Relaxed surfaces of Pd3Sn2Ge (P21/c)

Miller indices refer to the conventional cell with roughly a = 10.0 Å, b = 6.0 Å, c = 7.5 Å, beta = 100.0°. A slab's termination, or an adsorbate's site, needn't be the most stable one. Unless it was free, the lattice is the bulk crystal's, which may come from another functional.

A (100) slab with C added as an adsorbate (1 C, 4 Ge, 12 Pd and 8 Sn atoms), relaxed in RPBE with the first 16 atoms held:
25
Lattice="6.1827 0 0 0 7.5653 0 0 0 23.3107" pbc="T T F"
Sn 4.2 1.166 5.99
Sn 5.074 4.949 5.99
Pd 3.203 3.448 7.273
Pd 6.071 7.231 7.273
Pd 6.01 2.664 7.457
Pd 3.264 6.446 7.457
Sn 1.948 1.156 8.129
Sn 1.143 4.939 8.129
Ge 4.349 2.864 9.451
Ge 4.925 6.647 9.451
Pd 0.012 1.264 10.209
Pd 3.08 5.047 10.209
Pd 3.103 0.677 10.601
Pd 6.171 4.46 10.601
Ge 1.833 2.86 11.36
Ge 1.258 6.642 11.36
Sn 5.088 0.875 12.7
Sn 4.207 4.6 12.71
Pd 2.917 6.918 13.339
Pd 0.22 3.143 13.404
Pd 0.14 6.115 13.541
Pd 2.945 2.317 13.58
C 1.644 6.58 14.897
Sn 2.105 4.475 15.217
Sn 0.908 1.032 15.254

A (100) slab with C added as an adsorbate (1 C, 4 Ge, 12 Pd and 8 Sn atoms), relaxed in RPBE with the first 16 atoms held:
25
Lattice="6.1827 0 0 0 7.5653 0 0 0 23.3107" pbc="T T F"
Sn 4.2 1.166 5.99
Sn 5.074 4.949 5.99
Pd 3.203 3.448 7.273
Pd 6.071 7.231 7.273
Pd 6.01 2.664 7.457
Pd 3.264 6.446 7.457
Sn 1.948 1.156 8.129
Sn 1.143 4.939 8.129
Ge 4.349 2.864 9.451
Ge 4.925 6.647 9.451
Pd 0.012 1.264 10.209
Pd 3.08 5.047 10.209
Pd 3.103 0.677 10.601
Pd 6.171 4.46 10.601
Ge 1.833 2.86 11.36
Ge 1.258 6.642 11.36
Sn 5.065 0.989 12.723
Sn 4.223 4.64 12.727
Pd 0.167 3.304 13.346
Pd 3.021 6.904 13.483
Pd 2.701 2.088 13.638
Pd 0.27 6.382 13.669
C 1.522 0.439 14.243
Sn 2.057 4.559 14.956
Sn 0.584 1.808 15.691

A (100) slab (4 Ge, 12 Pd and 8 Sn atoms), relaxed in RPBE with the first 16 atoms held:
24
Lattice="6.1827 0 0 0 7.5653 0 0 0 23.3107" pbc="T T F"
Sn 4.2 1.166 5.99
Sn 5.074 4.949 5.99
Pd 3.203 3.448 7.273
Pd 6.071 7.231 7.273
Pd 6.01 2.664 7.457
Pd 3.264 6.446 7.457
Sn 1.948 1.156 8.129
Sn 1.143 4.939 8.129
Ge 4.349 2.864 9.451
Ge 4.925 6.647 9.451
Pd 0.012 1.264 10.209
Pd 3.08 5.047 10.209
Pd 3.103 0.677 10.601
Pd 6.171 4.46 10.601
Ge 1.833 2.86 11.36
Ge 1.258 6.642 11.36
Sn 5.042 0.795 12.687
Sn 4.239 4.578 12.685
Pd 0.176 3.068 13.364
Pd 2.92 6.852 13.358
Pd 2.984 2.287 13.538
Pd 0.116 6.065 13.537
Sn 1.113 0.783 14.819
Sn 1.986 4.569 14.821

A (100) slab with CH3 added as an adsorbate (1 C, 4 Ge, 3 H, 12 Pd and 8 Sn atoms), relaxed in RPBE with the first 16 atoms held:
28
Lattice="6.1827 0 0 0 7.5653 0 0 0 23.3107" pbc="T T F"
Sn 4.2 1.166 5.99
Sn 5.074 4.949 5.99
Pd 3.203 3.448 7.273
Pd 6.071 7.231 7.273
Pd 6.01 2.664 7.457
Pd 3.264 6.446 7.457
Sn 1.948 1.156 8.129
Sn 1.143 4.939 8.129
Ge 4.349 2.864 9.451
Ge 4.925 6.647 9.451
Pd 0.012 1.264 10.209
Pd 3.08 5.047 10.209
Pd 3.103 0.677 10.601
Pd 6.171 4.46 10.601
Ge 1.833 2.86 11.36
Ge 1.258 6.642 11.36
Sn 5.004 0.772 12.689
Sn 4.203 4.564 12.688
Pd 0.149 3.051 13.343
Pd 2.904 6.818 13.395
Pd 2.973 2.29 13.545
Pd 0.103 6.04 13.523
Sn 1.106 0.785 14.737
Sn 1.952 4.539 14.856
H 5.632 0.7 16.948
C 0.541 0.771 16.872
H 0.894 1.7 17.337
H 1.009 7.468 17.353
